Relaxed structures: I41/a CaMoO4(001) on I41/a CaWO4(001)

1 cell of CaMoO4(001) on 1 of CaWO4(001), with [100] along [100]; the film is strained by +0.2% and +0.2% in the plane and −0.3% along its normal. The learned potential PET-MAD placed the film on the substrate, for up to three pairs of terminations. DFT then relaxed up to 6 Å on each side of the interface, with the rest of the substrate held and the rest of the film rigid, and the same atoms of each slab alone.

The interface (14 Ca, 7 Mo, 56 O and 7 W atoms), relaxed in r2SCAN+rVV10:
84
Lattice="5.2217 0 0 0 5.2217 0 0 0 51.84" pbc="T T F"
O 4.329 1.166 6.619
O 0.888 4.069 6.619
W 5.217 0.004 7.604
Ca 2.607 2.612 7.628
O 1.287 0.911 8.506
O 3.929 4.314 8.503
O 3.968 1.751 9.417
O 1.252 3.473 9.42
Ca 2.609 0.001 10.358
W 5.221 2.611 10.366
O 0.816 1.363 11.345
O 4.404 3.86 11.346
O 3.429 1.351 12.231
O 1.793 3.87 12.231
Ca 0 0 13.209
W 2.611 2.611 13.209
O 1.351 1.793 14.187
O 3.87 3.429 14.187
O 3.87 0.818 15.045
O 1.351 4.404 15.045
W 2.611 0 16.023
Ca 0 2.611 16.023
O 1.793 1.26 17.001
O 3.429 3.962 17.001
O 4.404 1.26 17.86
O 0.818 3.962 17.86
W 0 0 18.838
Ca 2.611 2.611 18.838
O 1.26 0.818 19.816
O 3.962 4.404 19.816
O 3.959 1.796 20.688
O 1.262 3.425 20.688
W 5.221 2.61 21.659
Ca 2.61 5.22 21.663
O 0.808 1.351 22.64
O 4.41 3.866 22.64
O 3.416 1.339 23.517
O 1.801 3.877 23.517
W 2.607 2.607 24.487
Ca 5.219 5.218 24.488
O 1.342 1.806 25.464
O 3.873 3.407 25.464
O 3.87 0.794 26.352
O 1.344 4.417 26.35
Ca 5.218 2.605 27.314
Mo 2.607 5.216 27.314
O 1.816 1.257 28.282
O 3.397 3.952 28.281
O 4.428 1.253 29.181
O 0.785 3.956 29.18
Ca 2.606 2.603 30.136
Mo 5.216 5.214 30.152
O 1.263 0.795 31.109
O 3.946 4.412 31.106
O 3.972 1.784 31.985
O 1.237 3.423 31.981
Mo 5.218 2.603 32.957
Ca 2.607 5.213 32.955
O 0.821 1.361 33.93
O 4.4 3.851 33.925
O 3.431 1.362 34.799
O 1.789 3.849 34.802
Mo 2.607 2.602 35.773
Ca 5.219 5.215 35.774
O 1.361 1.783 36.745
O 3.848 3.424 36.748
O 3.848 0.812 37.617
O 1.362 4.395 37.621
Ca 5.217 2.602 38.591
Mo 2.607 5.214 38.593
O 1.789 1.24 39.561
O 3.432 3.972 39.566
O 4.41 1.247 40.458
O 0.81 3.961 40.458
Ca 2.609 2.603 41.44
Mo 5.218 5.213 41.419
O 1.246 0.834 42.368
O 3.969 4.369 42.37
O 3.928 1.713 43.306
O 1.29 3.489 43.312
Mo 5.22 2.598 44.209
Ca 2.61 5.21 44.151
O 0.872 1.433 45.179
O 4.344 3.758 45.183

The strained slab of I41/a CaMoO4(001) alone (7 Ca, 7 Mo and 28 O atoms), relaxed in r2SCAN+rVV10:
42
Lattice="5.2217 0 0 0 5.2217 0 0 0 32" pbc="T T F"
O 3.757 0.857 6.612
O 1.444 4.346 6.612
Ca 5.214 2.6 7.632
Mo 2.602 5.211 7.595
O 1.711 1.284 8.493
O 3.495 3.916 8.489
O 4.367 1.238 9.408
O 0.84 3.964 9.407
Ca 2.604 2.601 10.345
Mo 5.215 5.212 10.358
O 1.244 0.799 11.324
O 3.963 4.403 11.321
O 3.972 1.781 12.212
O 1.237 3.42 12.208
Mo 5.218 2.6 13.184
Ca 2.606 5.211 13.182
O 0.821 1.358 14.157
O 4.399 3.848 14.152
O 3.431 1.359 15.026
O 1.789 3.846 15.028
Mo 2.606 2.6 16
Ca 5.218 5.212 16
O 1.36 1.781 16.972
O 3.847 3.421 16.975
O 3.848 0.809 17.843
O 1.361 4.392 17.848
Ca 5.217 2.6 18.818
Mo 2.607 5.211 18.82
O 1.788 1.238 19.788
O 3.431 3.969 19.793
O 4.409 1.245 20.685
O 0.809 3.959 20.685
Mo 5.217 5.211 21.646
Ca 2.608 2.6 21.666
O 1.246 0.831 22.595
O 3.969 4.366 22.597
O 3.928 1.71 23.533
O 1.289 3.486 23.539
Mo 5.22 2.595 24.436
Ca 2.609 5.208 24.378
O 0.872 1.43 25.406
O 4.343 3.755 25.409
